Relaxed surfaces of K2GeAl4As2Si (P3m1)

Miller indices refer to the conventional cell with roughly a = 4.1 Å, c = 16.3 Å. A slab's termination, or an adsorbate's site, needn't be the most stable one. Unless it was free, the lattice is the bulk crystal's, which may come from another functional.

A (0001) slab (8 Al, 4 As, 2 Ge, 4 K and 2 Si atoms), relaxed in r2SCAN+rVV10 with the first 10 atoms held:
20
Lattice="4.1211 0 0 0 7.1379 0 0 0 31.8387" pbc="T T F"
Al 0 2.379 12.636
Al 2.061 5.948 12.636
As 2.061 1.19 13.539
As 0 4.759 13.539
K 0 0 15.912
K 2.061 3.569 15.912
Ge 0 2.379 18.258
Ge 2.061 5.948 18.258
Al 2.061 1.19 18.926
Al 0 4.759 18.926
K 0 7.13 8.051
Si 0 2.385 10.14
Si 2.061 5.934 10.156
Al 0 4.735 10.742
Al 2.061 1.206 10.787
Al 0 2.353 20.781
Al 2.061 5.976 20.792
As 2.061 1.177 21.703
As 0 4.774 21.68
K 2.061 3.582 23.753

A (11-20) slab (24 Al, 12 As, 6 Ge, 12 K and 6 Si atoms), relaxed in r2SCAN+rVV10:
60
Lattice="7.1379 0 0 0 16.2787 0 0 0 25.8627" pbc="T T F"
K 7.097 8.139 7.429
K 7.089 16.268 7.42
Ge 2.26 2.524 7.456
Si 2.273 10.68 7.541
As 4.815 5.645 7.8
As 4.815 13.759 7.797
Al 4.567 3.206 8.047
Al 2.482 4.876 8.03
Al 4.551 11.329 8.102
Al 2.483 12.999 8.059
K 3.566 0.005 9.642
K 3.567 8.149 9.656
Ge 6.029 2.281 9.796
Al 1.266 3.008 9.764
Si 6.024 10.463 9.826
Al 1.257 11.126 9.787
Al 5.965 4.871 9.881
As 1.161 5.82 9.895
Al 5.966 13.004 9.89
As 1.156 13.963 9.898
Ge 2.401 2.309 11.873
Al 4.788 2.974 11.888
Al 2.394 4.835 11.897
As 4.773 5.714 11.931
K 7.132 8.119 11.936
Si 2.396 10.491 11.883
Al 4.778 11.102 11.895
Al 2.391 12.975 11.9
As 4.767 13.855 11.93
K 7.129 16.257 11.933
As 1.204 5.714 13.932
K 3.563 8.119 13.927
As 1.198 13.855 13.932
K 3.56 16.257 13.93
Ge 5.97 2.309 13.99
Al 1.219 2.974 13.975
Al 5.963 4.835 13.966
Si 5.965 10.491 13.98
Al 1.209 11.102 13.967
Al 5.96 12.975 13.963
Al 2.396 4.871 15.982
As 4.73 5.82 15.968
Si 2.455 10.463 16.037
Al 2.397 13.004 15.972
As 4.725 13.963 15.964
Ge 2.46 2.281 16.067
Al 4.835 3.008 16.099
Al 4.826 11.126 16.075
K 7.135 0.005 16.221
K 7.136 8.149 16.207
Al 0.998 3.206 17.816
Al 6.051 4.876 17.833
Al 0.982 11.329 17.761
Al 6.052 12.999 17.804
As 1.246 5.645 18.062
As 1.246 13.759 18.065
Si 5.842 10.68 18.322
Ge 5.829 2.524 18.407
K 3.528 8.139 18.433
K 3.52 16.268 18.443

A (0001) slab (4 Al, 2 As, 1 Ge, 2 K and 1 Si atoms), relaxed in r2SCAN+rVV10 with the first 3 atoms held:
10
Lattice="4.1211 0 0 -2.0605 3.569 0 0 0 29.4659" pbc="T T F"
Al 0 2.379 12.636
As 2.061 1.19 13.539
K 0 0 15.912
K 0 0 7.875
Si 0 2.379 10.152
Al 2.061 1.19 10.814
Ge 0 2.379 18.186
Al 2.061 1.19 19.055
Al 0 2.379 20.825
As 2.061 1.19 21.657

A (01-12) slab (16 Al, 8 As, 4 Ge, 8 K and 4 Si atoms), relaxed in r2SCAN+rVV10 with the first 20 atoms held:
40
Lattice="4.1211 0 0 0 17.7748 0 0 0 27.2048" pbc="T T F"
Al 2.061 4.936 11.049
Al 0 13.82 11.05
As 0 6.245 11.774
As 2.061 15.126 11.777
K 0 0.001 11.913
K 2.061 8.895 11.91
Si 0 11.55 12.046
Ge 2.061 2.627 12.061
Al 0 3.717 12.882
Al 2.061 12.591 12.888
Al 0 6.369 14.317
Al 2.061 15.254 14.318
As 2.061 7.678 15.042
As 0 16.559 15.045
K 2.061 1.434 15.182
K 0 10.329 15.179
Ge 0 4.061 15.329
Si 2.061 12.983 15.314
Al 2.061 5.15 16.151
Al 0 14.025 16.156
Al 0 3.538 8.155
K 0 7.502 8.25
Al 2.061 12.422 8.175
K 2.061 16.38 8.251
Ge 0 1.2 8.542
As 2.061 4.896 8.525
As 0 13.779 8.523
Si 2.061 10.124 8.595
Al 2.061 2.181 9.611
Al 0 11.06 9.634
Al 2.061 7.916 17.494
Al 0 16.793 17.494
As 0 9.099 18.347
As 2.061 0.199 18.356
K 0 2.893 18.659
Ge 2.061 5.537 18.701
K 2.061 11.785 18.651
Si 0 14.458 18.656
Al 0 6.771 19.042
Al 2.061 15.639 19.018

A (01-14) slab (32 Al, 16 As, 8 Ge, 16 K and 8 Si atoms), relaxed in r2SCAN+rVV10 with the first 28 atoms held:
80
Lattice="8.2422 0 0 0 21.6517 0 0 0 26.2983" pbc="T T F"
As 0 5.911 11.133
As 4.121 5.911 11.133
As 0 16.731 11.138
As 4.121 16.731 11.138
Ge 2.061 2.549 12.499
Ge 6.182 2.549 12.499
Si 2.061 13.404 12.474
Si 6.182 13.404 12.474
Al 0 3.836 12.953
Al 4.121 3.836 12.953
Al 0 14.651 12.962
Al 4.121 14.651 12.962
K 0 10.832 13.147
K 4.121 10.832 13.147
K 0 0.001 13.152
K 4.121 0.001 13.152
Al 0 6.798 13.52
Al 4.121 6.798 13.52
Al 0 17.621 13.523
Al 4.121 17.621 13.523
As 2.061 8.264 13.817
As 6.182 8.264 13.817
As 2.061 19.085 13.821
As 6.182 19.085 13.821
Ge 0 4.902 15.182
Ge 4.121 4.902 15.182
Si 0 15.757 15.157
Si 4.121 15.757 15.157
K 0 5.93 7.718
K 0 16.763 7.726
Al 0 2.204 8.534
Al 4.121 2.239 8.506
As 2.064 3.62 8.463
As 6.178 3.62 8.463
Al 0 13.04 8.55
Al 4.121 13.074 8.524
As 2.064 14.449 8.464
As 6.178 14.449 8.464
Ge 0 0.068 9.585
Ge 4.121 0.108 9.555
Si 0 10.953 9.621
Si 4.121 10.993 9.597
Al 2.061 1.37 10.295
Al 6.182 1.37 10.295
Al 2.06 12.202 10.317
Al 6.183 12.202 10.317
K 2.107 8.438 10.401
K 6.135 8.438 10.401
K 2.107 19.251 10.409
K 6.135 19.251 10.409
Al 2.069 4.448 10.844
Al 6.173 4.448 10.844
Al 2.07 15.271 10.85
Al 6.173 15.271 10.85
Al 2.048 6.22 15.666
Al 6.194 6.22 15.666
Al 2.049 17.022 15.666
Al 6.193 17.022 15.666
K 2.023 13.214 15.838
K 6.219 13.214 15.838
K 2.023 2.383 15.852
K 6.219 2.383 15.852
Al 2.066 9.261 16.079
Al 6.176 9.261 16.079
Al 2.065 20.072 16.083
Al 6.177 20.072 16.083
As 0 10.637 16.535
As 4.121 10.676 16.514
As 4.121 21.487 16.529
As 0 21.447 16.55
Al 4.121 19.44 17.846
Al 0 8.62 17.89
Al 4.121 8.648 17.864
Si 2.057 18.201 17.892
Si 6.185 18.201 17.892
Al 0 19.41 17.875
Ge 2.053 7.364 17.953
Ge 6.189 7.364 17.953
K 4.121 5.019 18.594
K 4.121 15.841 18.588
